Relaxed structures: P-3m1 HfTe2(0001) on Fd-3m LaRu2(111)

7 cells of HfTe2(0001) on 4 of LaRu2(111), with [1-540] along [10-1]; the film is strained by +3.3% and +3.3% in the plane and −2.6% along its normal. The learned potential PET-MAD placed the film on the substrate, for up to three pairs of terminations. DFT then relaxed up to 6 Å on each side of the interface, with the rest of the substrate held and the rest of the film rigid, and the same atoms of each slab alone.

The interface (14 Hf, 24 La, 48 Ru and 28 Te atoms), relaxed in r2SCAN+rVV10:
114
Lattice="10.8293 0 0 -5.4147 9.3785 0 0 0 38.4" pbc="T T F"
La 2.704 4.685 6.952
La 8.118 4.685 6.952
La -0.004 9.374 6.952
La 5.411 9.374 6.952
Ru 2.702 0.001 8.464
Ru 8.117 0.001 8.464
Ru 1.372 2.322 8.46
Ru 4.055 2.333 8.464
Ru 6.786 2.322 8.46
Ru 9.47 2.333 8.464
Ru -0.005 4.69 8.464
Ru 5.409 4.69 8.464
Ru -1.336 7.012 8.46
Ru 1.348 7.022 8.464
Ru 4.079 7.012 8.46
Ru 6.762 7.022 8.464
La 2.695 4.685 10.206
La 8.11 4.685 10.206
La -0.012 9.374 10.206
La 5.403 9.374 10.206
Ru -0.011 3.122 10.648
Ru 5.403 3.122 10.648
Ru -2.719 7.812 10.648
Ru 2.696 7.812 10.648
La 2.7 1.561 11.285
La 8.115 1.561 11.285
La -0.007 6.25 11.285
La 5.408 6.25 11.285
Ru 0 1.563 12.922
Ru 5.415 1.563 12.922
Ru -1.354 3.908 12.922
Ru 1.354 3.908 12.922
Ru 4.061 3.908 12.922
Ru 6.768 3.908 12.922
Ru -2.707 6.252 12.922
Ru 2.707 6.252 12.922
Ru -4.061 8.597 12.922
Ru -1.354 8.597 12.922
Ru 1.354 8.597 12.922
Ru 4.061 8.597 12.922
La 5.434 6.264 14.512
La 8.133 1.552 14.64
La -0.004 6.265 14.646
La 2.723 1.582 14.652
Ru 2.804 4.697 14.992
Ru -2.714 4.769 14.988
Ru 5.372 9.339 14.991
Ru 5.426 0.006 15.107
La 5.472 3.047 15.707
La -0.004 3.142 15.735
La 2.603 7.819 15.711
La -2.66 7.93 15.706
Ru 3.943 5.312 17.169
Ru 6.982 5.452 17.177
Ru 5.332 8.011 17.206
Ru 1.249 0.923 17.386
Ru 8.275 3.168 17.391
Ru 1.293 5.302 17.396
Ru 9.551 0.731 17.482
Ru 2.699 3.224 17.516
Ru -1.423 5.461 17.495
Ru 6.707 0.657 17.556
Ru 4.213 0.805 17.559
Ru -0.072 7.938 17.561
Ru 5.412 6.244 18.864
La 5.791 3.284 19.123
La 2.652 7.421 19.127
La -3.023 8.067 19.118
La -0.019 3.147 19.281
Ru 8.196 1.414 19.373
Ru 2.806 1.714 19.387
Ru -0.183 6.283 19.401
Te 0.872 0.808 21.432
Te 8.354 3.564 21.447
Te 1.578 5.086 21.439
Te 5.413 6.278 21.529
Te 4.487 2.075 21.692
Te -1.32 7.598 21.696
Te 2.225 9.184 21.684
Hf 9.432 1.477 23.192
Hf 2.134 2.768 23.183
Hf -0.753 5.216 23.195
Hf 6.123 3.995 23.302
Hf 3.07 6.798 23.294
Hf -3.807 8.057 23.299
Hf 5.41 0.043 23.541
Te 3.789 4.518 24.88
Te -3.092 5.777 24.883
Te 4.679 8.557 24.882
Te 2.996 0.535 24.975
Te 7.052 1.873 24.975
Te -0.011 3.161 25.033
Te 0.765 7.076 24.969
Te 0.763 0.929 28.242
Te 4.63 2.269 28.242
Te 8.498 3.609 28.242
Te 1.536 4.949 28.242
Te 5.404 6.288 28.242
Te -1.558 7.628 28.242
Te 2.31 8.968 28.242
Hf 5.406 0.029 29.925
Hf 9.273 1.369 29.925
Hf 2.312 2.709 29.925
Hf 6.179 4.049 29.925
Hf -0.783 5.388 29.925
Hf 3.085 6.728 29.925
Hf -3.877 8.068 29.925
Te 3.083 0.483 31.615
Te 6.95 1.823 31.615
Te -0.011 3.162 31.615
Te 3.856 4.502 31.615
Te -3.105 5.842 31.615
Te 0.762 7.182 31.615
Te 4.63 8.521 31.615

The strained slab of P-3m1 HfTe2(0001) alone (14 Hf and 28 Te atoms), relaxed in r2SCAN+rVV10:
42
Lattice="10.8293 0 0 -5.4147 9.3785 0 0 0 23.04" pbc="T T F"
Te 0.772 0.933 6.508
Te 4.639 2.273 6.508
Te 8.507 3.612 6.506
Te 1.546 4.953 6.509
Te 5.414 6.292 6.507
Te -1.547 7.631 6.506
Te 2.319 8.971 6.506
Hf 5.415 0.033 8.2
Hf 9.284 1.371 8.196
Hf 2.318 2.716 8.199
Hf 6.187 4.05 8.195
Hf -0.773 5.39 8.197
Hf 3.097 6.733 8.196
Hf -3.862 8.071 8.199
Te 3.096 0.488 9.88
Te 6.964 1.828 9.882
Te -0.002 3.168 9.882
Te 3.869 4.507 9.88
Te -3.092 5.844 9.881
Te 0.776 7.185 9.88
Te 4.643 8.526 9.881
Te 0.778 0.933 13.161
Te 4.645 2.273 13.161
Te 8.513 3.613 13.161
Te 1.551 4.952 13.161
Te 5.419 6.292 13.161
Te -1.543 7.632 13.161
Te 2.325 8.972 13.161
Hf 5.42 0.033 14.844
Hf 9.288 1.373 14.844
Hf 2.327 2.712 14.844
Hf 6.194 4.052 14.844
Hf -0.768 5.392 14.844
Hf 3.1 6.732 14.844
Hf -3.862 8.072 14.844
Te 3.098 0.486 16.534
Te 6.966 1.826 16.534
Te 0.004 3.166 16.534
Te 3.871 4.506 16.534
Te -3.09 5.846 16.534
Te 0.777 7.185 16.534
Te 4.645 8.525 16.534

The interface (14 Hf, 24 La, 48 Ru and 28 Te atoms), relaxed in r2SCAN+rVV10:
114
Lattice="10.8293 0 0 -5.4147 9.3785 0 0 0 38.4" pbc="T T F"
La 2.712 1.558 6.761
La 8.126 1.558 6.761
Ru 0.021 3.115 6.789
Ru 5.436 3.115 6.789
La 0.004 6.247 6.761
La 5.419 6.247 6.761
Ru -2.686 7.804 6.789
Ru 2.729 7.804 6.789
Ru -0.003 1.444 8.536
Ru 5.412 1.444 8.536
Ru -1.438 3.952 8.542
Ru 1.453 3.965 8.543
Ru 3.977 3.952 8.542
Ru 6.868 3.965 8.543
Ru -2.711 6.133 8.536
Ru 2.704 6.133 8.536
Ru -4.145 8.641 8.542
Ru 1.27 8.641 8.542
Ru -1.254 8.654 8.543
Ru 4.161 8.654 8.543
La 2.705 1.56 10.218
La 8.12 1.56 10.218
La -0.002 6.25 10.218
La 5.413 6.25 10.218
Ru 2.708 4.682 10.914
Ru 8.122 4.682 10.914
Ru 0 9.372 10.914
Ru 5.415 9.372 10.914
La -0.001 3.12 11.307
La 5.413 3.12 11.307
La -2.708 7.81 11.307
La 2.706 7.81 11.307
Ru 1.354 0.781 13.031
Ru 4.061 0.781 13.031
Ru 6.768 0.781 13.031
Ru 9.476 0.781 13.031
Ru 2.707 3.126 13.031
Ru 8.122 3.126 13.031
Ru -1.354 5.471 13.031
Ru 1.354 5.471 13.031
Ru 4.061 5.471 13.031
Ru 6.768 5.471 13.031
Ru 0 7.815 13.031
Ru 5.415 7.815 13.031
La -0.027 3.107 14.625
La 5.406 3.116 14.621
La -2.711 7.821 14.596
La 2.672 7.813 14.65
Ru 8.138 1.48 15.266
Ru 2.548 1.646 15.254
Ru 5.446 6.114 15.251
Ru -0.052 6.341 15.256
La 5.365 0.097 15.818
La -2.625 4.614 15.796
La 2.646 4.734 15.768
La 5.4 9.265 15.822
Ru 1.583 2.196 17.445
Ru 0.146 4.612 17.416
Ru 5.512 5.073 17.429
Ru -1.074 7.131 17.419
Ru 8.118 0.522 17.464
Ru -0.975 2.301 17.513
Ru 6.538 2.535 17.494
Ru 4.117 2.558 17.48
Ru -3.711 6.933 17.47
Ru 3.801 7.02 17.486
Ru 1.407 7.263 17.55
Ru -2.752 9.261 17.465
La -1.891 4.92 19.242
La 4.695 0.518 19.327
La 2.657 4.826 19.28
La 5.638 8.515 19.301
Te -2.655 7.833 21.652
Te -0.383 1.229 21.767
Te 3.506 2.509 21.759
Te 7.298 3.744 21.803
Te 0.403 5.157 21.765
Te 4.297 6.508 21.755
Te 1.297 9.155 21.778
Hf 4.325 0.23 23.463
Hf 1.189 2.914 23.518
Hf 5.061 4.288 23.532
Hf -1.956 5.591 23.474
Hf 1.963 6.961 23.513
Hf 5.852 8.343 23.464
Hf 8.155 1.579 23.555
Te 2 0.684 25.148
Te -0.381 7.386 25.139
Te 5.811 2.027 25.174
Te -1.125 3.402 25.171
Te 2.731 4.721 25.165
Te 6.609 6.1 25.154
Te 3.546 8.716 25.175
Te -0.349 1.14 28.416
Te 3.519 2.48 28.416
Te 7.387 3.82 28.416
Te 0.425 5.159 28.416
Te 4.293 6.499 28.416
Te -2.669 7.839 28.416
Te 1.199 9.179 28.416
Hf 4.294 0.24 30.099
Hf 8.162 1.58 30.099
Hf 1.2 2.92 30.099
Hf 5.068 4.259 30.099
Hf -1.894 5.599 30.099
Hf 1.974 6.939 30.099
Hf 5.841 8.279 30.099
Te 1.972 0.694 31.789
Te 5.839 2.033 31.789
Te -1.122 3.373 31.789
Te 2.745 4.713 31.789
Te 6.613 6.053 31.789
Te -0.349 7.393 31.789
Te 3.519 8.732 31.789
